Relaxed structures from a DFT study of Fe on Ga's site next to a vacancy of N in GaN (P63mc)

They can include metastable forms, forms that only their symmetry keeps from distorting, and reference structures, such as a clean host or a free molecule. Many lattices were held, and may come from another functional. Learned potentials proposed many of the starting structures, and made any amorphous part.

A supercell with the defect (1 Fe, 77 Ga and 77 N atoms, charge +1, net moment 5 μB), relaxed in HSE06:
155
Lattice="11.1438 -2.7574 5.1846 -1.592 -8.2721 10.3692 6.3679 -5.5148 -10.3692" pbc="T T T"
N 7.964 -6.434 -8.415
Ga 6.368 -7.354 -7.778
N 6.368 -7.354 -5.823
N 9.555 -7.352 -5.827
N 12.738 -7.352 -5.824
N 4.776 -4.597 -5.816
Ga 6.368 -9.192 -5.185
Ga 4.775 -6.438 -5.187
Ga 7.96 -6.437 -5.187
Ga 11.144 -6.434 -5.182
N 6.366 -9.192 -3.231
N 9.551 -9.19 -3.232
N 12.737 -9.191 -3.232
N 15.921 -9.191 -3.231
N 4.777 -6.434 -3.23
N 7.959 -6.433 -3.231
N 11.144 -6.434 -3.23
N 3.183 -3.676 -3.229
N 6.368 -3.669 -3.206
Ga 4.776 -10.11 -2.591
Ga 7.959 -10.109 -2.594
Ga 11.144 -10.105 -2.595
Ga 14.328 -10.109 -2.594
Ga 6.368 -7.356 -2.594
Ga 9.553 -7.354 -2.594
Ga 12.736 -7.353 -2.593
Ga 15.92 -7.354 -2.592
Ga 4.765 -4.602 -2.599
Ga 7.971 -4.602 -2.6
N 6.371 -12.868 -0.638
N 4.778 -10.11 -0.638
N 7.964 -10.114 -0.639
N 11.144 -10.111 -0.64
N 14.324 -10.115 -0.639
N 3.186 -7.35 -0.638
N 6.369 -7.351 -0.639
N 9.551 -7.35 -0.639
N 12.735 -7.353 -0.638
N 4.779 -4.582 -0.64
N 7.959 -4.582 -0.641
N 11.144 -4.594 -0.638
N 3.207 -1.841 -0.64
Ga 4.776 -11.947 0.001
Ga 7.955 -11.946 0.003
Ga 11.144 -11.939 0.004
Ga 14.332 -11.948 0.002
Ga 3.186 -9.192 0
Ga 6.369 -9.193 0
Ga 9.553 -9.19 0.001
Ga 12.736 -9.19 0
Ga 4.778 -6.442 0.003
Ga 7.96 -6.441 0.003
Ga 11.144 -6.434 0
Ga 14.325 -6.435 -0.002
Ga 3.175 -3.68 0.008
Fe 6.369 -3.689 -0.002
Ga 9.561 -3.679 0.008
Ga 1.592 -0.914 0.003
N 9.563 -14.711 1.94
N 6.369 -3.667 1.936
N 7.962 -11.951 1.955
N 14.326 -11.951 1.953
N 4.777 -11.95 1.956
N 11.144 -11.947 1.953
N 3.185 -9.191 1.956
N 6.369 -9.191 1.956
N 9.551 -9.191 1.954
N 12.736 -9.192 1.954
N 1.591 -6.434 1.955
N 4.776 -6.431 1.954
N 7.959 -6.431 1.953
N 11.144 -6.433 1.954
N 3.183 -3.677 1.954
N 9.555 -3.677 1.955
Ga 6.368 -12.868 2.593
Ga 9.555 -12.861 2.593
Ga 12.734 -12.861 2.593
Ga 4.776 -10.111 2.589
Ga 7.961 -10.109 2.592
Ga 11.144 -10.106 2.594
Ga 14.326 -10.111 2.592
Ga 3.182 -7.353 2.592
Ga 6.368 -7.353 2.593
Ga 9.553 -7.353 2.593
Ga 12.732 -7.355 2.592
Ga 1.587 -4.598 2.594
Ga 4.769 -4.598 2.592
Ga 7.968 -4.598 2.593
Ga 11.148 -4.599 2.594
Ga 3.18 -1.843 2.593
Ga 6.369 -1.835 2.603
N 14.327 -15.624 4.543
N 9.554 -12.87 4.543
N 12.737 -12.869 4.543
N 7.96 -10.11 4.55
N 11.145 -10.11 4.547
N 3.182 -7.353 4.55
N 6.368 -7.353 4.549
N 9.552 -7.352 4.546
N 12.737 -7.351 4.546
N 1.591 -4.596 4.547
N 4.778 -4.593 4.542
N 7.961 -4.594 4.543
N 11.152 -4.595 4.547
N 6.367 -12.867 4.552
N 1.593 -10.109 4.551
N 4.776 -10.11 4.553
Ga 12.739 -14.705 5.189
Ga 4.776 -11.949 5.176
Ga 7.963 -11.95 5.181
Ga 11.146 -11.948 5.184
Ga 3.182 -9.189 5.174
Ga 6.37 -9.19 5.173
Ga 9.554 -9.19 5.184
Ga 12.736 -9.192 5.186
Ga 1.588 -6.432 5.183
Ga 4.775 -6.431 5.181
Ga 7.962 -6.433 5.183
Ga 11.143 -6.434 5.186
Ga 3.184 -3.676 5.183
Ga 6.37 -3.677 5.185
Ga 9.555 -3.675 5.185
N 12.737 -14.706 7.141
N 7.961 -11.949 7.138
N 11.145 -11.949 7.138
N 9.549 -9.192 7.14
N 1.591 -6.435 7.139
N 4.775 -6.431 7.137
N 7.958 -6.434 7.139
N 11.143 -6.434 7.139
N 3.188 -9.191 7.155
N 6.365 -9.191 7.153
Ga 4.777 -10.103 7.725
Ga 9.556 -12.87 7.776
Ga 12.736 -12.867 7.777
Ga 1.586 -10.116 7.772
Ga 7.966 -10.116 7.771
Ga 11.143 -10.111 7.775
Ga -0.001 -7.352 7.776
Ga 9.551 -7.352 7.775
Ga 3.184 -7.341 7.771
Ga 6.366 -7.341 7.77
N 7.937 -10.114 9.728
N 11.135 -10.11 9.731
N 3.196 -7.364 9.728
N 6.355 -7.365 9.727
N 9.548 -7.355 9.73
Ga 11.144 -11.948 10.369
Ga 3.175 -9.179 10.373
Ga 6.374 -9.181 10.371
Ga 9.551 -9.186 10.371
N 11.147 -11.949 12.325
N 6.358 -9.196 12.308
N 9.548 -9.192 12.322
Ga 7.964 -10.114 12.962
